Relaxed structures from a DFT study of the coincidence interface of Si-terminated CoSi2(111) with N-terminated wurtzite AlN(000-1)

They can include metastable forms and reference structures, such as a clean host or a free molecule. Learned potentials proposed many of the starting structures, and made any amorphous part.

A slab (Al52Co26N52Si52), relaxed in r2SCAN with the first 26 atoms held:
182
Lattice="11.2757 0 0 -5.6379 9.765 0 0 0 29.8672" pbc="T T F"
N 4.77 0.25 23.278
N 7.806 1.002 23.278
N -0.434 1.753 23.278
N 2.602 2.504 23.278
N 5.638 3.255 23.278
N 8.674 4.006 23.278
N 0.434 4.757 23.278
N 3.469 5.508 23.278
N 6.505 6.26 23.278
N -1.735 7.011 23.278
N 1.301 7.762 23.278
N 4.337 8.513 23.278
N -3.903 9.264 23.278
Al 0 0 23.867
Al 3.036 0.751 23.867
Al 6.072 1.502 23.867
Al 9.107 2.253 23.867
Al 0.867 3.005 23.867
Al 3.903 3.756 23.867
Al 6.939 4.507 23.867
Al -1.301 5.258 23.867
Al 1.735 6.009 23.867
Al 4.77 6.76 23.867
Al -3.469 7.512 23.867
Al -0.434 8.263 23.867
Al 2.602 9.014 23.867
Si 0.906 2.545 6.828
Si 8.439 2.55 6.803
Si 4.667 2.698 6.827
Si -0.955 5.76 6.841
Si 6.54 5.764 6.846
Si -3.002 8.944 6.811
Si 1.055 8.927 6.802
Si 4.672 9.03 6.821
Si 2.799 5.771 6.874
Si 4.669 0.346 7.064
Co 6.559 1.425 7.415
Co 2.802 1.45 7.456
Co 10.295 1.451 7.452
Co 0.925 4.694 7.535
Co 8.436 4.703 7.487
Co -0.983 7.94 7.477
Co 2.844 7.918 7.527
Co 6.495 7.906 7.51
Co 4.668 4.74 7.575
Si 8.473 0.344 8.226
Si 0.874 0.358 8.19
Si 6.577 3.631 8.226
Si -0.963 3.615 8.292
Si 2.777 3.64 8.306
Si -2.884 6.83 8.272
Si 0.931 6.84 8.258
Si 4.668 6.856 8.412
Co 4.644 0.34 9.417
Si 6.694 1.514 9.596
Si 10.301 1.44 9.741
Si 2.621 1.528 9.653
Si -0.997 7.75 9.668
Si 0.936 4.693 9.827
Si 8.441 4.709 9.776
Si 2.847 7.919 9.816
Si 6.497 7.903 9.804
Si 4.666 4.733 9.868
Co 0.894 0.351 10.495
Co 8.409 0.353 10.639
Co 6.584 3.546 10.572
Co -0.957 3.607 10.6
Co 0.913 6.917 10.606
Co 2.79 3.568 10.732
Co -2.862 6.852 10.698
Si 0.714 9.145 10.699
Si 4.683 2.32 10.769
Co 4.671 6.877 10.796
Si -2.751 9.106 10.762
Si 8.477 2.555 11.269
Si 0.86 2.452 11.407
Si -0.927 5.77 11.401
Si 6.498 5.685 11.478
Si 2.772 5.801 11.502
Si 4.727 9.039 11.474
Si 4.627 0.271 12.372
Si 1.03 0.259 12.723
Si 8.602 0.449 12.841
Si 6.387 3.47 12.831
Si -0.835 3.709 12.822
Co 4.263 2.406 12.91
Si -2.867 6.386 12.932
Si 0.868 6.797 12.881
Co -2.711 8.71 12.931
Co 1.005 9.177 12.879
Si 2.372 3.745 12.997
Si 4.683 6.822 13.14
Co 0.809 2.265 13.791
Co 6.433 5.451 13.824
Co -0.953 5.727 13.77
Si 6.153 1.425 13.938
Co 2.654 5.938 13.866
Co 4.953 9.421 13.944
Si 2.896 1.004 14.047
Si -0.739 8.131 14.021
Si 9.778 1.913 14.128
Si 4.326 4.327 14.185
Si -4.347 7.716 14.216
Si 2.789 8.257 14.177
N 3.028 0.802 15.838
N 6.121 1.484 15.761
N 9.169 2.219 15.781
N -1.27 5.315 15.776
N -0.506 8.276 15.818
N 0.89 2.949 15.866
N 4.018 3.807 15.911
N 6.953 4.585 15.862
N 1.791 5.968 15.908
N -3.616 7.601 15.905
N 2.576 8.879 15.886
N 5.557 9.734 15.997
Al 8.696 4.064 16.242
Al 0.453 4.731 16.274
Al -1.827 6.993 16.349
Al 4.766 0.27 16.394
Al 7.854 0.934 16.351
Al 2.618 2.588 16.391
Al 5.746 3.296 16.417
Al 1.244 7.653 16.434
Al -0.358 1.736 16.473
Al 3.457 5.527 16.541
Al 6.484 6.239 16.534
N 4.763 6.758 16.498
Al -3.975 9.335 16.48
Al 4.337 8.493 16.568
N 8.692 3.981 18.239
N 4.774 0.261 18.293
N 7.807 0.994 18.265
N 2.628 2.509 18.317
N 5.669 3.236 18.328
N 0.418 4.752 18.283
N -1.755 7.026 18.283
N 1.264 7.757 18.339
N -0.424 1.768 18.371
N -3.898 9.295 18.375
N 3.414 5.441 18.461
N 6.588 6.239 18.453
N 4.296 8.586 18.476
Al 4.769 6.752 18.694
Al -1.307 5.249 18.81
Al -0.008 0.023 18.929
Al 3.044 0.773 18.894
Al 6.088 1.497 18.875
Al 9.111 2.259 18.855
Al 0.88 3.032 18.858
Al 3.925 3.734 18.913
Al 6.987 4.487 18.878
Al 1.698 5.985 18.887
Al -3.457 7.527 18.916
Al -0.46 8.258 18.872
Al 2.565 9.016 18.914
N 0.011 0.013 20.837
N 3.046 0.76 20.806
N 6.078 1.491 20.791
N 9.102 2.251 20.786
N 0.877 3.013 20.795
N 3.92 3.735 20.826
N 6.954 4.484 20.807
N -1.309 5.257 20.767
N 1.711 6.014 20.815
N 4.771 6.758 20.773
N -3.457 7.527 20.826
N -0.449 8.265 20.792
N 2.572 9.021 20.824
Al 4.773 0.25 21.348
Al -0.43 1.762 21.336
Al 5.65 3.249 21.348
Al 8.679 4.005 21.34
Al 0.424 4.76 21.335
Al 3.477 5.518 21.295
Al 6.491 6.259 21.296
Al -1.738 7.003 21.343
Al 1.286 7.759 21.347
Al 4.336 8.496 21.302
Al 7.808 1.003 21.354
Al 2.605 2.51 21.35
Al -3.898 9.271 21.353

A slab (Al52Co26N52Si52), relaxed in r2SCAN with the first 26 atoms held:
182
Lattice="11.2757 0 0 -5.6379 9.765 0 0 0 29.8672" pbc="T T F"
N 9.541 0.501 23.278
N 1.301 1.252 23.278
N 4.337 2.003 23.278
N 7.373 2.754 23.278
N -0.867 3.505 23.278
N 2.168 4.257 23.278
N 5.204 5.008 23.278
N -3.036 5.759 23.278
N 0 6.51 23.278
N 3.036 7.261 23.278
N 6.072 8.012 23.278
N -2.168 8.764 23.278
N 0.867 9.515 23.278
Al 0 0 23.867
Al 3.036 0.751 23.867
Al 6.072 1.502 23.867
Al 9.107 2.253 23.867
Al 0.867 3.005 23.867
Al 3.903 3.756 23.867
Al 6.939 4.507 23.867
Al -1.301 5.258 23.867
Al 1.735 6.009 23.867
Al 4.77 6.76 23.867
Al -3.469 7.512 23.867
Al -0.434 8.263 23.867
Al 2.602 9.014 23.867
Si -1.937 5.197 6.638
Si -0.027 8.433 6.628
Si -0.053 1.913 6.687
Si 7.451 1.916 6.67
Si 3.676 1.953 6.711
Si 1.813 5.166 6.672
Si 5.541 5.21 6.706
Si -3.879 8.459 6.685
Si 3.708 8.47 6.664
Co 9.334 0.85 7.349
Co -0.07 4.093 7.347
Co 7.442 4.111 7.292
Co 1.853 7.344 7.293
Co -1.948 7.389 7.271
Co 1.816 0.849 7.383
Co 5.566 0.826 7.351
Co 3.676 4.12 7.427
Co 5.535 7.371 7.408
Si -0.055 6.288 8.045
Si 5.564 3.007 8.065
Si 9.328 3.018 8.078
Si 7.455 6.292 8.056
Si -1.955 9.53 8.135
Si 1.827 9.501 8.111
Si 1.8 3.01 8.158
Si 3.677 6.276 8.212
Si 5.573 9.551 8.19
Si 7.46 4.102 9.53
Si -1.915 7.384 9.523
Si 5.537 0.791 9.603
Si 9.35 0.804 9.625
Si -0.033 4.08 9.614
Si 1.835 7.335 9.562
Si 1.798 0.861 9.656
Si 3.619 4.107 9.681
Si 5.519 7.419 9.66
Co -0.037 6.292 10.341
Co 5.592 2.977 10.39
Co 9.334 3.014 10.431
Co 7.495 6.284 10.37
Co 1.823 9.441 10.446
Co 1.799 3.005 10.517
Co -1.95 9.478 10.52
Co 5.555 9.595 10.547
Co 3.611 6.33 10.694
Si 5.549 5.175 10.845
Si 7.469 1.837 10.851
Si -1.898 5.218 10.888
Si -3.871 8.486 11.085
Si 3.663 1.888 11.187
Si -0.045 8.453 11.221
Si 1.687 5.16 11.321
Si -0.107 2.003 11.429
Si 3.773 8.595 11.539
Si 6.784 6.475 12.501
Si 5.238 3.179 12.635
Si -0.239 6.462 12.582
Si 7.387 0.054 12.714
Si -1.946 3.462 12.677
Si 1.764 3.08 12.775
Si -1.777 9.382 12.818
Si 2.965 6.619 12.94
Co 5.968 8.546 12.891
Co 7.335 2.428 12.953
Co 4.937 5.381 12.961
Co -2.485 5.736 12.967
Co 3.629 1.789 13.469
Co 1.405 5.203 13.717
Co 3.447 8.952 13.847
Co -0.081 2.739 13.896
Si 7.008 4.499 13.894
Si 5.743 1.249 14.033
Si -3.264 7.858 13.959
Si 3.524 4.087 14.106
Si -0.135 0.402 14.204
Si 9.071 1.641 14.179
Si -0.852 4.922 14.231
Si 4.866 7.18 14.193
N 6.954 4.51 15.744
N 6.018 1.441 15.805
N -3.401 7.601 15.771
N 3.03 0.806 15.917
N 9.027 2.128 15.942
N 3.849 3.833 15.867
N -1.251 5.198 15.937
N 1.72 5.957 15.861
N 4.858 6.846 15.933
N 2.662 8.977 15.908
N 0.025 0.078 15.985
N 0.779 2.966 15.955
N -0.418 8.249 16.076
Al -2.994 5.803 16.308
Al 4.279 2.017 16.381
Al 7.317 2.718 16.359
Al 2.046 4.249 16.425
Al 5.215 5.044 16.361
Al 0.051 6.541 16.418
Al 2.987 7.232 16.363
Al -2.083 8.864 16.405
Al 0.911 9.43 16.382
Al 9.524 0.406 16.547
Al 1.359 1.307 16.453
Al -0.901 3.401 16.481
Al 6.164 8.105 16.459
N -3.043 5.778 18.25
N 4.358 2.034 18.315
N 7.35 2.767 18.281
N 5.216 5.016 18.278
N 3.038 7.234 18.324
N 6.101 8.027 18.346
N 0.907 9.544 18.341
N 9.552 0.484 18.424
N 1.306 1.261 18.394
N -0.915 3.481 18.38
N 2.159 4.233 18.353
N 0.009 6.472 18.365
N -2.188 8.782 18.354
Al 6.943 4.521 18.849
Al -0.424 8.265 18.773
Al 0.025 0.011 18.923
Al 3.048 0.77 18.866
Al 6.072 1.506 18.876
Al 9.071 2.238 18.907
Al 0.848 3 18.894
Al 3.905 3.767 18.867
Al -1.312 5.257 18.867
Al 1.737 5.99 18.881
Al 4.776 6.767 18.856
Al -3.445 7.521 18.891
Al 2.601 8.984 18.894
N 3.047 0.763 20.804
N 6.074 1.509 20.799
N 9.088 2.25 20.818
N 0.857 3.009 20.818
N 3.91 3.765 20.794
N 6.942 4.512 20.777
N -1.316 5.259 20.796
N 1.739 6.004 20.809
N 4.778 6.759 20.786
N -3.464 7.505 20.805
N -0.429 8.266 20.767
N 2.603 8.999 20.816
N -5.631 9.761 20.831
Al 9.537 0.493 21.342
Al 1.31 1.256 21.341
Al 4.341 2.009 21.34
Al 7.364 2.759 21.35
Al -0.877 3.508 21.34
Al 2.167 4.256 21.34
Al 5.208 5.011 21.338
Al -3.035 5.759 21.349
Al -0.003 6.519 21.315
Al 3.038 7.252 21.342
Al 6.078 8.008 21.346
Al -2.152 8.768 21.32
Al 0.862 9.508 21.325

A slab (Al52Co27N52Si54), relaxed in r2SCAN with the first 26 atoms held:
185
Lattice="11.2757 0 0 -5.6379 9.765 0 0 0 29.8672" pbc="T T F"
N 9.541 0.501 23.278
N 1.301 1.252 23.278
N 4.337 2.003 23.278
N 7.373 2.754 23.278
N -0.867 3.505 23.278
N 2.168 4.257 23.278
N 5.204 5.008 23.278
N -3.036 5.759 23.278
N 0 6.51 23.278
N 3.036 7.261 23.278
N 6.072 8.012 23.278
N -2.168 8.764 23.278
N 0.867 9.515 23.278
Al 0 0 23.867
Al 3.036 0.751 23.867
Al 6.072 1.502 23.867
Al 9.107 2.253 23.867
Al 0.867 3.005 23.867
Al 3.903 3.756 23.867
Al 6.939 4.507 23.867
Al -1.301 5.258 23.867
Al 1.735 6.009 23.867
Al 4.77 6.76 23.867
Al -3.469 7.512 23.867
Al -0.434 8.263 23.867
Al 2.602 9.014 23.867
Si -2.601 6.394 6.536
Si 1.179 6.387 6.497
Si 4.893 6.404 6.55
Si -0.681 3.038 6.586
Si 3.027 3.025 6.637
Si 6.779 3.033 6.582
Si -4.476 9.607 6.649
Si -0.736 9.604 6.626
Si 3.044 9.577 6.58
Co -0.698 5.263 7.139
Co 3.036 5.248 7.153
Co 6.773 5.267 7.154
Co 1.156 8.54 7.234
Co 8.694 1.97 7.262
Co -2.598 8.526 7.298
Co 4.909 8.543 7.319
Co 1.157 1.966 7.388
Co 4.911 1.973 7.361
Si 8.676 4.183 7.806
Si 1.165 4.184 7.961
Si 4.91 4.185 7.951
Si -0.704 7.422 7.97
Si 3.019 7.418 7.994
Si 6.785 7.432 7.978
Si 6.822 0.911 8.074
Si 10.549 0.912 8.12
Si 3.03 0.901 8.158
Si -0.67 5.276 9.397
Si 3.018 5.256 9.415
Si 6.769 5.312 9.402
Si 8.698 1.964 9.509
Si 1.18 8.524 9.505
Si 4.921 1.955 9.597
Si -2.578 8.522 9.558
Si 4.877 8.579 9.595
Si 1.155 1.905 9.655
Co 8.671 4.226 10.075
Co 1.186 4.187 10.289
Co 4.907 4.224 10.291
Co -0.663 7.397 10.313
Co 2.98 7.386 10.309
Co 6.786 7.497 10.33
Co 6.9 0.905 10.509
Co 3.02 0.843 10.595
Co 10.493 0.917 10.651
Si 6.835 3.142 10.761
Si -0.746 3.184 10.789
Si -2.603 6.336 10.794
Si 4.891 6.388 10.811
Si 3.027 3.07 10.942
Si -0.662 9.559 10.965
Si 1.147 6.269 11.147
Si 3.021 9.386 11.282
Si -4.516 9.55 11.416
Si 8.674 3.921 12.383
Si 5.026 3.538 12.454
Si 1.252 4.018 12.568
Si 3.027 7.024 12.554
Si -0.831 7.08 12.564
Si 6.596 7.237 12.595
Si 6.765 0.321 12.72
Si 10.334 0.523 12.904
Co 6.959 2.539 12.905
Co 4.914 5.706 12.923
Co -0.716 2.85 12.963
Co -2.76 6.042 13.015
Co 3.214 2.352 13.088
Co -1.146 9.327 13.128
Si 6.818 4.683 13.841
Co 1.275 6.062 13.752
Co 2.74 8.886 13.839
Si -0.907 4.998 13.926
Co -4.943 9.293 13.936
Si 5.253 1.585 13.988
Si 8.765 1.914 13.996
Si 3.373 4.395 13.998
Si 1.038 2.11 14.06
Si -3.036 7.929 14.134
Si 4.748 7.58 14.159
Si 0.465 8.206 14.184
Si 2.799 0.523 14.252
N 6.887 4.575 15.716
N 5.863 1.548 15.793
N 8.996 2.166 15.794
N 0.906 2.829 15.817
N 3.785 3.925 15.797
N -1.217 5.148 15.765
N 1.722 5.988 15.892
N 4.78 6.93 15.877
N -3.277 7.543 15.926
N -0.256 8.253 15.898
N 2.587 9.04 15.94
N -5.586 9.739 15.996
N 3.032 0.716 16.056
Al 7.255 2.776 16.268
Al -0.867 3.366 16.294
Al 5.153 5.126 16.305
Al -2.969 5.726 16.278
Al 9.574 0.425 16.391
Al 4.206 2.126 16.431
Al 2.058 4.26 16.418
Al 0.043 6.459 16.405
Al 2.971 7.288 16.396
Al 6.187 8.053 16.451
Al -1.993 8.776 16.508
Al 0.91 9.611 16.455
Al 1.296 1.163 16.577
N 7.34 2.766 18.22
N -0.872 3.465 18.241
N 5.191 5.03 18.246
N -3.018 5.73 18.234
N 9.552 0.499 18.329
N 4.309 2.06 18.331
N 2.127 4.239 18.328
N -0.019 6.495 18.324
N 3.027 7.257 18.335
N 1.31 1.242 18.44
N 6.124 7.988 18.361
N -2.109 8.762 18.386
N 0.862 9.561 18.352
Al 9.08 2.246 18.832
Al 6.928 4.517 18.818
Al -1.305 5.22 18.844
Al 3.059 0.757 18.917
Al 6.052 1.546 18.876
Al 0.842 2.994 18.909
Al 3.883 3.801 18.879
Al 1.725 6.005 18.871
Al 4.774 6.769 18.864
Al -3.422 7.481 18.878
Al -0.391 8.254 18.916
Al 2.608 9.022 18.868
Al 5.636 9.741 18.9
N 3.05 0.752 20.818
N 6.068 1.52 20.788
N 9.093 2.259 20.764
N 0.853 3.008 20.811
N 3.898 3.773 20.79
N 6.934 4.511 20.752
N -1.305 5.243 20.769
N 1.731 6.007 20.79
N 4.772 6.758 20.785
N -3.45 7.497 20.793
N -0.414 8.257 20.815
N 2.602 9.016 20.791
N 5.634 9.754 20.812
Al 9.537 0.503 21.342
Al 1.3 1.247 21.346
Al 7.37 2.765 21.344
Al 5.206 5.014 21.347
Al -3.034 5.748 21.345
Al -0.001 6.498 21.349
Al 3.035 7.262 21.341
Al 6.08 8.003 21.344
Al 0.875 9.525 21.35
Al 4.337 2.018 21.356
Al -0.881 3.5 21.353
Al 2.161 4.261 21.354
Al -2.156 8.758 21.353

A slab (Al52Co28N52Si56), relaxed in r2SCAN with the first 26 atoms held:
188
Lattice="11.2757 0 0 -5.6379 9.765 0 0 0 29.8672" pbc="T T F"
N 9.541 0.501 23.278
N 1.301 1.252 23.278
N 4.337 2.003 23.278
N 7.373 2.754 23.278
N -0.867 3.505 23.278
N 2.168 4.257 23.278
N 5.204 5.008 23.278
N -3.036 5.759 23.278
N 0 6.51 23.278
N 3.036 7.261 23.278
N 6.072 8.012 23.278
N -2.168 8.764 23.278
N 0.867 9.515 23.278
Al 0 0 23.867
Al 3.036 0.751 23.867
Al 6.072 1.502 23.867
Al 9.107 2.253 23.867
Al 0.867 3.005 23.867
Al 3.903 3.756 23.867
Al 6.939 4.507 23.867
Al -1.301 5.258 23.867
Al 1.735 6.009 23.867
Al 4.77 6.76 23.867
Al -3.469 7.512 23.867
Al -0.434 8.263 23.867
Al 2.602 9.014 23.867
Si 4.341 8.699 6.215
Si 0.604 2.243 6.288
Si 2.397 5.423 6.291
Si -1.381 5.531 6.335
Si 8.011 2.293 6.367
Si 6.128 5.477 6.386
Si 0.465 8.715 6.392
Si -3.251 8.762 6.405
Si 4.31 2.21 6.477
Co 9.956 1.188 6.844
Co 0.501 4.401 6.945
Co 2.399 7.6 6.897
Co 8.024 4.436 7.031
Co 6.164 7.633 7.043
Co 2.425 1.149 7.088
Co 4.261 4.398 7.067
Co -1.392 7.691 7.08
Co 6.201 1.102 7.246
Si 8.145 0.011 7.398
Si 0.483 0.08 7.695
Si -1.367 3.335 7.727
Si 0.498 6.557 7.726
Si 2.359 3.335 7.802
Si 6.157 3.345 7.776
Si -3.245 6.58 7.842
Si 4.247 6.58 7.756
Si 4.254 0.064 7.886
Si 9.854 1.228 9.124
Si 0.447 4.416 9.212
Si 2.305 7.671 9.153
Si 2.318 1.195 9.335
Si 4.183 4.489 9.319
Si 7.985 4.454 9.296
Si 6.1 7.615 9.297
Si -1.407 7.688 9.332
Si 5.927 1.253 9.432
Co 7.857 0.19 9.654
Co 0.379 0.08 10
Co -1.384 3.354 10.082
Co 6.06 3.435 10.073
Co 0.428 6.588 10.065
Co 2.274 3.365 10.19
Co 4.157 6.67 10.166
Co -3.225 6.586 10.28
Co 4.182 0.09 10.414
Si 4.097 8.872 10.505
Si -3.419 8.794 10.601
Si 7.962 2.308 10.663
Si 4.196 2.368 10.748
Si 2.27 5.527 10.651
Si 0.568 8.729 10.729
Si 0.404 2.182 10.802
Si -1.374 5.441 10.838
Si 6.098 5.543 10.878
Si 8.021 0.178 11.923
Si 4.036 5.982 12.311
Si 0.432 6.227 12.338
Si -5.119 9.389 12.254
Si 2.274 2.689 12.419
Si -1.364 3.274 12.395
Si 6.05 3.302 12.368
Si -3.162 6.217 12.546
Si -0.83 9.528 12.576
Co 3.752 8.173 12.66
Co -2.783 8.478 12.707
Co 2.212 4.837 12.815
Co 4.297 1.863 12.898
Co 7.95 2.236 12.933
Co 0.371 1.715 13.052
Co 1.092 8.474 13.075
Co 6.008 5.473 13.207
Si 2.52 0.691 13.829
Si 4.083 3.933 13.821
Co -1.313 5.28 13.771
Si 6.272 1.163 13.9
Si 0.562 3.733 13.965
Si 7.786 4.237 13.958
Si 2.074 6.655 14.008
Si -0.869 7.608 13.964
Si 9.645 1.567 14.186
Si -4.157 7.736 14.17
Si 4.907 7.14 14.274
Si 2.831 9.239 14.317
Co 5.334 9.358 14.293
N 2.905 0.746 15.695
N 6.089 1.395 15.746
N 3.96 3.799 15.69
N 0.865 3.188 15.777
N 7.105 4.41 15.759
N 1.781 6.18 15.797
N -0.598 8.17 15.774
N 9.26 2.177 15.916
N -1.291 5.256 15.898
N -3.583 7.479 15.88
N 4.732 6.753 16.031
N 2.6 9.025 16.085
Al 4.31 1.976 16.165
N 5.63 9.759 16.216
Al 1.227 1.345 16.337
Al 7.453 2.644 16.319
Al 2.227 4.363 16.288
Al 5.318 4.972 16.287
Al -0.86 3.557 16.438
Al -2.989 5.746 16.385
Al -0.023 6.482 16.393
Al -2.283 8.769 16.357
Al 0.774 9.41 16.363
Al 9.574 0.482 16.626
Al 3.042 7.288 16.593
Al 6.032 8.032 16.586
N 4.332 1.997 18.16
N 2.198 4.298 18.234
N 5.246 4.979 18.243
N 1.316 1.317 18.296
N 7.384 2.718 18.255
N -0.858 3.513 18.347
N -3.034 5.758 18.31
N 0.011 6.514 18.312
N -2.203 8.772 18.275
N 0.818 9.485 18.289
N 3.038 7.257 18.439
N 9.514 0.504 18.483
N 6.075 7.986 18.451
Al 3.034 0.78 18.829
Al 6.049 1.493 18.813
Al 3.924 3.744 18.799
Al 6.957 4.478 18.846
Al 0.025 0.026 18.879
Al 9.106 2.272 18.917
Al 0.894 3.043 18.866
Al -1.299 5.264 18.874
Al 1.728 6.001 18.911
Al 4.787 6.712 18.92
Al -3.461 7.498 18.911
Al -0.47 8.257 18.874
Al 2.559 9.018 18.935
N 6.063 1.504 20.749
N 3.908 3.748 20.74
N 0.016 0.011 20.804
N 3.045 0.757 20.759
N 9.102 2.273 20.817
N 0.879 3.02 20.783
N 6.942 4.497 20.769
N -1.301 5.264 20.789
N 1.726 5.997 20.808
N 4.772 6.736 20.819
N -3.454 7.507 20.811
N -0.446 8.261 20.785
N 2.58 9.012 20.829
Al 9.544 0.505 21.34
Al 1.31 1.261 21.344
Al 4.338 2.004 21.338
Al 6.075 8.013 21.342
Al 7.364 2.751 21.351
Al -0.86 3.514 21.351
Al 2.181 4.252 21.354
Al 5.209 4.989 21.351
Al -3.035 5.751 21.353
Al -0.007 6.511 21.357
Al 3.033 7.255 21.356
Al -2.171 8.772 21.354
Al 0.85 9.52 21.354

A slab (Al52Co36N52Si72), relaxed in r2SCAN with the first 53 atoms held:
212
Lattice="11.2757 0 0 -5.6379 9.765 0 0 0 34.1529" pbc="T T F"
N 0.176 6.709 13.933
N 9.715 0.719 14.128
N 1.488 1.466 14.144
N 4.488 2.232 14.082
N 7.559 2.936 14.065
N -0.649 3.712 14.076
N 2.351 4.533 14.076
N 5.415 5.24 14.071
N -2.798 5.924 14.06
N 3.19 7.514 14.073
N 6.252 8.213 14.133
N -2.012 8.928 14.088
N 0.988 9.7 14.066
Al 6.229 1.706 14.629
Al 4.09 4 14.637
Al 7.144 4.7 14.635
Al -0.272 8.388 14.647
Al 3.259 0.918 14.724
Al 9.303 2.517 14.722
Al 1.117 3.248 14.742
Al -1.04 5.482 14.658
Al 1.856 6.281 14.653
Al 4.889 6.96 14.717
Al -3.301 7.631 14.746
Al 2.716 9.279 14.742
Al 0.179 0.21 14.852
Si 0.177 4.501 16.937
Si 2.111 7.807 16.919
Si -1.71 7.852 16.924
Si 2.057 1.276 17.02
Si 5.848 1.311 17.035
Si 9.615 1.294 17.004
Si 3.943 4.515 17.041
Si 7.682 4.557 17.039
Co 0.189 6.721 17.041
Si 5.817 7.832 16.998
Co 7.775 0.165 17.433
Co -3.564 6.808 17.437
Co 0.189 0.208 17.472
Co 3.943 0.233 17.485
Co -1.701 3.445 17.493
Co 1.996 3.418 17.505
Co 3.966 6.725 17.461
Co 5.824 3.458 17.642
Si 2.048 5.628 18.245
Si -1.681 5.663 18.233
Si 5.842 5.656 18.334
Si 0.211 8.884 18.257
Si 7.712 2.344 18.367
Si 0.158 2.354 18.411
Si 3.924 2.384 18.403
Si -3.567 8.929 18.377
Si 3.972 8.88 18.377
N 0.18 0.21 6.931
N 3.215 0.963 6.939
N 6.249 1.714 6.949
N 9.285 2.462 6.938
N 1.049 3.212 6.93
N 4.085 3.965 6.948
N 7.117 4.714 6.948
N -1.122 5.466 6.946
N 1.916 6.219 6.947
N 4.952 6.969 6.939
N -3.292 7.721 6.93
N -0.256 8.474 6.947
N 2.782 9.226 6.931
Al 9.722 0.71 7.24
Al 1.48 1.461 7.244
Al 7.553 2.963 7.248
Al -0.686 3.711 7.23
Al 2.349 4.464 7.234
Al 5.384 5.218 7.249
Al -2.858 5.969 7.231
Al 0.18 6.72 7.23
Al 3.218 7.474 7.232
Al 6.251 8.223 7.242
Al -1.993 8.974 7.233
Al 1.048 9.726 7.234
Al 4.515 2.213 7.251
N 9.728 0.709 9.229
N 1.478 1.456 9.232
N 4.511 2.211 9.245
N 7.556 2.961 9.242
N -0.68 3.702 9.222
N 2.35 4.46 9.226
N 5.382 5.222 9.243
N -2.862 5.97 9.224
N 0.18 6.721 9.227
N 3.223 7.482 9.224
N 6.249 8.228 9.23
N -2.003 8.975 9.225
N 1.05 9.73 9.227
Al -1.124 5.457 9.646
Al 1.925 6.221 9.65
Al 0.181 0.21 9.706
Al 3.207 0.958 9.696
Al 6.249 1.712 9.687
Al 9.294 2.457 9.687
Al 1.054 3.207 9.688
Al 4.083 3.967 9.69
Al 7.119 4.716 9.684
Al 4.952 6.979 9.69
Al -3.298 7.72 9.686
Al -0.262 8.48 9.652
Al 2.785 9.232 9.683
N 6.242 1.711 11.644
N 9.3 2.458 11.642
N 1.064 3.21 11.643
N 4.084 3.975 11.647
N 7.125 4.711 11.638
N -1.118 5.447 11.588
N 1.929 6.23 11.593
N 4.948 6.985 11.646
N -3.301 7.708 11.64
N -0.272 8.478 11.596
N 2.777 9.242 11.636
N 0.181 0.21 11.665
N 3.205 0.952 11.655
Al 0.179 6.717 12.038
Al 4.502 2.215 12.138
Al 7.56 2.953 12.127
Al -0.671 3.712 12.13
Al 2.347 4.489 12.132
Al 5.393 5.231 12.132
Al -2.836 5.956 12.124
Al 3.207 7.49 12.128
Al -2.001 8.956 12.137
Al 1.028 9.714 12.126
Al 9.723 0.711 12.175
Al 1.479 1.46 12.184
Al 6.251 8.224 12.178
Si 3.946 0.214 19.848
Si 7.717 0.2 19.83
Si -1.698 3.456 19.846
Si -3.569 6.73 19.821
Si 0.19 6.719 19.773
Si 3.955 6.717 19.827
Si 0.188 0.204 19.86
Si 2.056 3.456 19.859
Si 5.827 3.462 19.915
Co -1.668 5.649 20.514
Co 2.047 5.649 20.523
Co 0.193 8.863 20.525
Co 0.18 2.373 20.647
Co 7.715 2.361 20.629
Co 5.833 5.65 20.611
Co -3.567 8.889 20.625
Co 3.946 8.882 20.623
Co 3.934 2.373 20.65
Si 2.063 1.289 21.416
Si 5.827 1.268 21.382
Si 9.582 1.284 21.414
Si 0.186 4.558 21.386
Si 3.933 4.566 21.373
Si 7.726 4.558 21.366
Si -1.683 7.799 21.385
Si 2.064 7.798 21.39
Si 5.829 7.804 21.403
Si -1.684 5.636 22.849
Si 0.186 2.377 22.939
Si 3.943 2.373 22.936
Si 7.707 2.371 22.922
Si 2.06 5.636 22.855
Si 5.827 5.634 22.909
Si -3.566 8.884 22.924
Si 0.19 8.876 22.856
Si 3.943 8.881 22.922
Co 2.065 1.288 23.71
Co 5.826 1.271 23.677
Co 9.583 1.285 23.708
Co 0.187 4.561 23.675
Co 3.934 4.558 23.669
Co 7.72 4.553 23.663
Co -1.679 7.794 23.675
Co 2.056 7.794 23.679
Co 5.827 7.801 23.699
Si 0.187 0.202 24.491
Si 3.949 0.194 24.48
Si 7.701 0.193 24.483
Si -1.686 3.467 24.474
Si 2.061 3.47 24.477
Si 5.827 3.462 24.453
Si -3.56 6.716 24.474
Si 0.188 6.716 24.493
Si 3.939 6.72 24.477
Si 2.067 1.289 26.005
Si 5.826 1.284 25.978
Si 9.583 1.288 26.003
Si 3.943 4.548 25.973
Si 7.709 4.547 25.968
Si 0.187 4.55 25.978
Si -1.687 7.797 25.978
Si 2.062 7.797 25.981
Si 5.826 7.799 25.997
Co 5.826 3.46 26.736
Co 0.187 0.203 26.775
Co 3.948 0.202 26.765
Co 7.702 0.202 26.767
Co -1.692 3.462 26.758
Co 2.067 3.463 26.762
Co -3.568 6.712 26.758
Co 0.187 6.714 26.781
Co 3.945 6.713 26.761
Si 0.187 2.381 27.429
Si 3.951 2.378 27.415
Si 7.7 2.379 27.416
Si -1.693 5.629 27.436
Si 2.068 5.63 27.438
Si 5.827 5.624 27.414
Si -3.566 8.879 27.431
Si 0.187 8.883 27.441
Si 3.942 8.88 27.433
